Relaxed structures: amorphous Y0.8Al0.2O0.91N0.39 on 4H-SiC

The learned potential PET-MAD made the insulator by melting and quenching. DFT then relaxed each cell, the stacks only partly.

A periodic stack with two interfaces, and hydrogen caps where the channel is cut (Al9C120H24N21O48Si120Y36), relaxed in r2SCAN:
378
Lattice="9.2284 5.328 0 -9.2284 5.328 0 0 0 48.0089" pbc="T T T"
Si 1.604 2.602 0.009
Si -0.082 5.349 0.018
Si -1.356 8.063 0.039
Si 1.26 8.073 0.043
Si -0.049 10.59 0.407
C -3.065 1.784 0.536
C 1.492 4.417 0.544
C -3.024 7.143 0.473
C 2.977 7.153 0.516
C 0.031 1.742 0.622
C -4.65 4.438 0.598
C -1.574 4.407 0.564
C 4.553 4.481 0.55
C -6.108 7.063 0.613
C 7.605 4.458 0.698
C -0.033 7.026 0.797
C 1.494 9.754 0.776
Si -3.059 7.108 2.449
Si -3.074 1.784 2.458
Si 0.004 1.774 2.546
Si -4.615 4.443 2.478
Si -1.554 4.43 2.465
Si 1.536 4.436 2.473
Si 4.596 4.452 2.462
Si -6.135 7.095 2.494
Si 3.048 7.115 2.465
Si 7.661 4.44 2.575
Si -0.004 7.082 2.596
Si 1.546 9.762 2.609
C -1.538 0.888 3.142
C 1.538 0.888 3.142
C -6.152 3.552 3.142
C -3.076 3.552 3.142
C 0 3.552 3.142
C 3.076 3.552 3.142
C 6.152 3.552 3.142
C -4.614 6.216 3.142
C -1.538 6.216 3.142
C 1.538 6.216 3.142
C 4.614 6.216 3.142
C 0 8.88 3.142
Si -1.538 0.888 5.036
Si 1.538 0.888 5.036
Si -6.152 3.552 5.036
Si -3.076 3.552 5.036
Si 0 3.552 5.036
Si 3.076 3.552 5.036
Si 6.152 3.552 5.036
Si -4.614 6.216 5.036
Si -1.538 6.216 5.036
Si 1.538 6.216 5.036
Si 4.614 6.216 5.036
Si 0 8.88 5.036
C -3.076 1.776 5.666
C 0 1.776 5.666
C 3.076 1.776 5.666
C -7.69 4.44 5.666
C -4.614 4.44 5.666
C -1.538 4.44 5.666
C 1.538 4.44 5.666
C 4.614 4.44 5.666
C 7.69 4.44 5.666
C -3.076 7.104 5.666
C 0 7.104 5.666
C 3.076 7.104 5.666
Si -3.076 1.776 7.554
Si 0 1.776 7.554
Si 3.076 1.776 7.554
Si -7.69 4.44 7.554
Si -4.614 4.44 7.554
Si -1.538 4.44 7.554
Si 1.538 4.44 7.554
Si 4.614 4.44 7.554
Si 7.69 4.44 7.554
Si -3.076 7.104 7.554
Si 0 7.104 7.554
Si 3.076 7.104 7.554
C 0 0 8.178
C -4.614 2.664 8.178
C -1.538 2.664 8.178
C 1.538 2.664 8.178
C 4.614 2.664 8.178
C -6.152 5.328 8.178
C -3.076 5.328 8.178
C 0 5.328 8.178
C 3.076 5.328 8.178
C 6.152 5.328 8.178
C -1.538 7.992 8.178
C 1.538 7.992 8.178
Si 0 0 10.071
Si -4.614 2.664 10.071
Si -1.538 2.664 10.071
Si 1.538 2.664 10.071
Si 4.614 2.664 10.071
Si -6.152 5.328 10.071
Si -3.076 5.328 10.071
Si 0 5.328 10.071
Si 3.076 5.328 10.071
Si 6.152 5.328 10.071
Si -1.538 7.992 10.071
Si 1.538 7.992 10.071
C -3.076 1.776 10.702
C 0 1.776 10.702
C 3.076 1.776 10.702
C -7.69 4.44 10.702
C -4.614 4.44 10.702
C -1.538 4.44 10.702
C 1.538 4.44 10.702
C 4.614 4.44 10.702
C 7.69 4.44 10.702
C -3.076 7.104 10.702
C 0 7.104 10.702
C 3.076 7.104 10.702
H -3.076 1.776 11.772
H 0 1.776 11.772
H 3.076 1.776 11.772
H -7.69 4.44 11.772
H -4.614 4.44 11.772
H -1.538 4.44 11.772
H 1.538 4.44 11.772
H 4.614 4.44 11.772
H 7.69 4.44 11.772
H -3.076 7.104 11.772
H 0 7.104 11.772
H 3.076 7.104 11.772
H -3.076 1.776 15.632
H 0 1.776 15.632
H 3.076 1.776 15.632
H -7.69 4.44 15.632
H -4.614 4.44 15.632
H -1.538 4.44 15.632
H 1.538 4.44 15.632
H 4.614 4.44 15.632
H 7.69 4.44 15.632
H -3.076 7.104 15.632
H 0 7.104 15.632
H 3.076 7.104 15.632
C -3.076 1.776 16.702
C 0 1.776 16.702
C 3.076 1.776 16.702
C -7.69 4.44 16.702
C -4.614 4.44 16.702
C -1.538 4.44 16.702
C 1.538 4.44 16.702
C 4.614 4.44 16.702
C 7.69 4.44 16.702
C -3.076 7.104 16.702
C 0 7.104 16.702
C 3.076 7.104 16.702
Si 0 0 17.333
Si -4.614 2.664 17.333
Si -1.538 2.664 17.333
Si 1.538 2.664 17.333
Si 4.614 2.664 17.333
Si -6.152 5.328 17.333
Si -3.076 5.328 17.333
Si 0 5.328 17.333
Si 3.076 5.328 17.333
Si 6.152 5.328 17.333
Si -1.538 7.992 17.333
Si 1.538 7.992 17.333
C 0 0 19.227
C -4.614 2.664 19.227
C -1.538 2.664 19.227
C 1.538 2.664 19.227
C 4.614 2.664 19.227
C -6.152 5.328 19.227
C -3.076 5.328 19.227
C 0 5.328 19.227
C 3.076 5.328 19.227
C 6.152 5.328 19.227
C -1.538 7.992 19.227
C 1.538 7.992 19.227
Si -3.076 1.776 19.85
Si 0 1.776 19.85
Si 3.076 1.776 19.85
Si -7.69 4.44 19.85
Si -4.614 4.44 19.85
Si -1.538 4.44 19.85
Si 1.538 4.44 19.85
Si 4.614 4.44 19.85
Si 7.69 4.44 19.85
Si -3.076 7.104 19.85
Si 0 7.104 19.85
Si 3.076 7.104 19.85
C -3.076 1.776 21.738
C 0 1.776 21.738
C 3.076 1.776 21.738
C -7.69 4.44 21.738
C -4.614 4.44 21.738
C -1.538 4.44 21.738
C 1.538 4.44 21.738
C 4.614 4.44 21.738
C 7.69 4.44 21.738
C -3.076 7.104 21.738
C 0 7.104 21.738
C 3.076 7.104 21.738
Si -1.538 0.888 22.369
Si 1.538 0.888 22.369
Si -6.152 3.552 22.369
Si -3.076 3.552 22.369
Si 0 3.552 22.369
Si 3.076 3.552 22.369
Si 6.152 3.552 22.369
Si -4.614 6.216 22.369
Si -1.538 6.216 22.369
Si 1.538 6.216 22.369
Si 4.614 6.216 22.369
Si 0 8.88 22.369
C -1.538 0.888 24.262
C 1.538 0.888 24.262
C -6.152 3.552 24.262
C -3.076 3.552 24.262
C 0 3.552 24.262
C 3.076 3.552 24.262
C 6.152 3.552 24.262
C -4.614 6.216 24.262
C -1.538 6.216 24.262
C 1.538 6.216 24.262
C 4.614 6.216 24.262
C 0 8.88 24.262
Si -7.685 4.448 24.839
Si -3.08 1.788 24.904
Si -0.001 1.785 24.869
Si -1.536 4.438 24.915
Si 1.546 4.433 24.911
Si 4.611 4.443 24.897
Si -6.143 7.101 24.9
Si -3.064 7.104 24.939
Si -0.005 7.095 24.86
Si 3.09 7.098 24.887
Si -1.541 9.763 24.863
Si -4.605 4.441 24.958
C 0.02 1.793 26.737
C -7.674 4.458 26.734
C -1.512 9.766 26.711
C -3.081 1.79 26.784
C -1.509 4.439 26.808
C 1.571 4.435 26.815
C 4.626 4.464 26.777
C -6.13 7.105 26.778
C 0.028 7.079 26.783
C -4.599 4.441 26.88
C -3.016 7.114 26.853
C 3.106 7.096 26.877
Si 1.558 8.01 27.038
Si -0.01 0.011 27.282
Si 6.198 5.319 27.331
Si -1.524 2.656 27.368
Si 1.56 2.655 27.383
Si 4.647 2.683 27.356
Si 0.035 5.293 27.445
Si -6.14 5.338 27.509
Si 3.099 5.302 27.534
Si -1.441 8.055 27.507
Si -4.598 2.679 27.608
Si -3.03 5.315 27.57
O 0.046 0.115 28.897
O 6.363 5.374 28.949
O -1.581 2.559 29.033
O 4.644 2.789 28.989
O 1.533 2.552 29.064
O 0.103 5.316 29.086
O 3.07 5.237 29.175
N -6.38 5.353 29.18
N -1.136 8.196 29.175
N -2.926 5.274 29.264
N 4.674 7.872 29.338
Al 6.243 6.976 29.725
Al 1.367 0.867 29.77
Y -2.91 7.254 30.177
Y 0.594 7.117 30.306
Y 3.174 3.354 30.401
Y -1.233 4.173 30.581
Y -4.777 4.68 30.573
Y 8.014 4.881 30.626
O 0.563 1.051 31.295
N 6.427 6.354 31.421
Y 4.063 6.839 31.474
O -1.185 6.392 31.559
N -4.781 7.019 31.672
O 0.203 8.773 31.803
O -2.877 3.926 31.948
O 1.96 6.544 31.948
O -2.499 8.805 32.041
O 4.032 4.537 32.212
O -5.867 3.884 32.278
O 0.116 4.036 32.539
Al -1.06 7.878 32.601
Al 5.039 3.088 32.667
Y 0.297 1.808 33.35
Y 2.024 4.829 33.436
Al -3.381 3.161 33.583
Y 6.201 5.629 33.575
O 4.578 7.173 33.63
Y -1.54 5.182 33.677
Y -5.563 5.946 33.723
Y 1.832 8.457 33.656
O 2.28 2.7 33.777
O -7.753 5.376 34.235
N -0.79 7.336 34.279
O -3.732 8.437 34.341
N -1.906 2.21 34.36
N -3.556 4.833 34.361
O 7.647 4.771 34.986
O 1.808 6.366 34.962
Al -2.048 8.393 35.119
O -6.129 3.662 35.542
O -5.388 6.445 35.945
O 5.022 5.224 36.128
Y 3.581 6.9 36.215
Y -4.13 4.639 36.482
Y -7.293 5.464 36.468
Y 6.934 6.256 36.557
Y 4.758 3.017 36.656
Y 0.188 7.301 36.813
N -2.305 7.763 36.788
O -3.814 2.439 37.347
O 0.751 9.274 37.404
O 2.127 6.819 37.798
O 1.64 1.664 38.125
O -2.691 4.917 38.105
O -5.649 4.603 38.4
O 8.037 5.743 38.382
O -4.497 7.693 38.782
Y -2.449 6.891 38.887
Al -0.251 9.656 38.859
Y -3.498 3.397 39.338
N -0.468 7.894 39.26
Y 2.186 8.297 39.367
Y -6.04 6.434 39.506
Y 0.125 1.764 39.718
O -1.656 2.826 40.201
N -8.305 4.897 40.324
O -5.18 3.391 40.983
N -1.969 5.991 41.061
O 1.627 7.072 41.143
N 1.201 3.255 41.352
Y -0.417 7.592 41.422
Y -0.99 4.086 41.834
O -5.809 6.522 41.85
Y 2.235 5.383 42.258
Y -7.311 4.611 42.38
Y -3.64 5.83 42.391
Al 2.204 2.344 42.565
Al -4.618 2.876 42.633
N -2.916 3.654 42.944
O 0.324 5.501 43.511
N 3.926 6.643 43.466
O 1.376 1.105 43.616
O 2.858 3.599 43.708
O -5.503 4.168 43.698
O 0.626 8.547 43.667
O -2.819 7.18 43.839
Y -0.858 7.127 44.835
Y 4.494 4.778 44.938
Y 2.771 7.885 45.074
Y -2.896 3.267 45.165
Y -4.989 6.181 45.242
Y 1.083 4.196 45.274
Y 0.599 0.629 45.552
N -1.054 2.512 46.148
N 2.795 5.499 46.123
N -3.241 5.253 46.158
O 4.524 2.754 46.286
N -6.631 5.046 46.299
O 6.167 5.233 46.292
O 4.571 7.938 46.332
O 1.675 2.41 46.382
O -0.145 5.623 46.393
N -0.057 8.555 46.723
Si -1.444 2.633 47.829
Si 2.978 5.384 47.836
Si 4.615 2.704 47.929
Si -3.11 5.311 47.85
Si 6.106 5.34 47.913
Si -6.247 5.242 47.961
Si 4.584 7.999 47.978
